Relaxed structures from a DFT study of a free-standing (010) film of 6 cation layers cut from non-polar orthorhombic (Pbcn) Hf0.5Zr0.5O2; indexed on a 4.9 × 5.7 × 5.2 Å cell, Hf and Zr in alternate planes, with 2 H2O taken up on each face per 26 Å² cell

They can include metastable forms, forms that only their symmetry keeps from distorting, and reference structures, such as a clean host or a free molecule. Many lattices were held, and may come from another functional. Learned potentials proposed many of the starting structures, and made any amorphous part.

A film (8 H, 6 Hf, 28 O and 6 Zr atoms), relaxed in r2SCAN+rVV10:
48
Lattice="4.9491 0 0 0 5.2088 0 0 0 32.4" pbc="T T F"
H 1.49 3.793 6.979
H 3.765 1.488 7.062
O 1.319 4.738 7.087
H 2.201 5.189 7.231
O 3.462 0.967 7.813
O 1.002 1.871 8.187
H 0.269 2.553 8.284
O 4.029 3.591 8.493
Hf 0.129 0.037 8.988
Zr 2.691 2.39 9.416
O 1.508 4.041 9.824
O 3.765 0.753 10.395
O 1.275 1.204 10.737
O 3.498 3.211 11.201
Hf 2.298 4.834 11.661
Zr 4.781 1.908 12.092
O 1.037 3.533 12.539
O 3.721 0.298 13.053
O 1.262 0.734 13.367
O 3.958 2.753 13.878
Hf 0.214 4.363 14.325
Zr 2.689 1.447 14.757
O 1.462 3.053 15.221
O 3.732 5.042 15.711
O 1.242 0.265 16.02
O 3.499 2.283 16.552
Hf 2.293 3.895 16.988
Zr 4.775 0.98 17.421
O 1.05 2.584 17.897
O 3.732 4.576 18.357
O 1.272 5.008 18.683
O 3.97 1.802 19.237
Hf 0.204 3.434 19.657
Zr 2.675 0.513 20.083
O 1.458 2.132 20.585
O 3.683 4.108 20.97
O 1.201 4.561 21.347
O 3.441 1.301 21.966
Hf 2.308 2.982 22.337
Zr 4.88 0.159 22.758
O 0.988 1.777 23.292
H 4.68 2.812 23.517
O 3.983 3.524 23.524
O 1.546 4.366 23.946
H 2.751 0.187 24.498
H 1.308 3.732 24.63
O 3.604 0.667 24.718
H 3.987 0.132 25.421

A film (8 H, 6 Hf, 28 O and 6 Zr atoms), relaxed in r2SCAN+rVV10:
48
Lattice="4.9491 0 0 0 5.2088 0 0 0 31.8" pbc="T T F"
H 1.487 3.787 6.991
H 3.762 1.483 7.077
O 1.317 4.732 7.098
H 2.198 5.182 7.244
O 3.459 0.961 7.828
O 1 1.865 8.201
H 0.267 2.547 8.298
O 4.027 3.585 8.508
Hf 0.128 0.031 9.001
Zr 2.688 2.383 9.432
O 1.508 4.037 9.838
O 3.765 0.747 10.41
O 1.275 1.199 10.751
O 3.496 3.205 11.216
Hf 2.298 4.829 11.675
Zr 4.781 1.902 12.106
O 1.035 3.529 12.552
O 3.72 0.293 13.068
O 1.262 0.729 13.38
O 3.959 2.747 13.893
Hf 0.212 4.359 14.338
Zr 2.688 1.443 14.771
O 1.463 3.05 15.232
O 3.732 5.036 15.728
O 1.241 0.261 16.031
O 3.496 2.278 16.565
Hf 2.291 3.891 17
Zr 4.773 0.974 17.434
O 1.044 2.581 17.904
O 3.729 4.568 18.377
O 1.27 5.003 18.692
O 3.968 1.797 19.245
Hf 0.203 3.429 19.665
Zr 2.679 0.503 20.098
O 1.462 2.126 20.581
O 3.687 4.095 21.001
O 1.197 4.554 21.354
O 3.453 1.295 21.961
Hf 2.303 2.97 22.329
Zr 4.868 0.127 22.789
O 0.982 1.757 23.285
H 4.709 2.796 23.48
O 3.968 3.463 23.566
O 1.552 4.34 23.929
H 2.788 0.147 24.554
O 3.653 0.614 24.721
H 1.268 3.8 24.674
H 3.455 1.556 24.809

A film (8 H, 6 Hf, 28 O and 6 Zr atoms), relaxed in r2SCAN+rVV10:
48
Lattice="4.9491 0 0 0 5.2088 0 0 0 34.2" pbc="T T F"
H 3.979 4.322 6.993
H 1.287 2.385 7.611
H 2.64 4.013 7.817
O 3.545 4.507 7.833
O 1.257 3.311 7.872
H 4.655 1.448 9.02
O 1.007 0.476 9.151
O 3.922 2.115 9.157
Hf 0.064 3.946 9.476
Zr 2.4 1.277 10.338
O 3.545 4.759 10.677
O 1.31 3.01 10.769
O 1.36 0.379 11.98
O 3.547 2.189 11.989
Hf 2.486 3.899 12.39
Zr 4.947 1.321 13.184
O 1.132 3.02 13.631
O 3.828 4.808 13.611
O 1.101 0.401 14.825
O 3.845 2.228 14.825
Hf 0 3.92 15.262
Zr 2.471 1.316 16.032
O 1.343 3.018 16.489
O 3.593 4.817 16.481
O 1.362 0.399 17.675
O 3.575 2.229 17.681
Hf 2.469 3.92 18.117
Zr 0.001 1.318 18.891
O 1.115 3.026 19.337
O 3.825 4.818 19.334
O 1.106 0.407 20.542
O 3.838 2.222 20.551
Hf 4.938 3.927 20.963
Zr 2.482 1.303 21.772
O 1.336 3.011 22.18
O 3.553 4.782 22.169
O 1.322 0.407 23.415
O 3.527 2.179 23.497
Hf 2.399 3.893 23.802
Zr 0.075 1.373 24.709
O 1.026 3.106 25.017
O 3.873 4.72 25
H 4.609 4.073 25.166
O 1.23 0.709 26.335
H 2.633 1.429 26.394
O 3.537 1.91 26.393
H 1.292 4.983 26.56
H 3.984 1.651 27.207
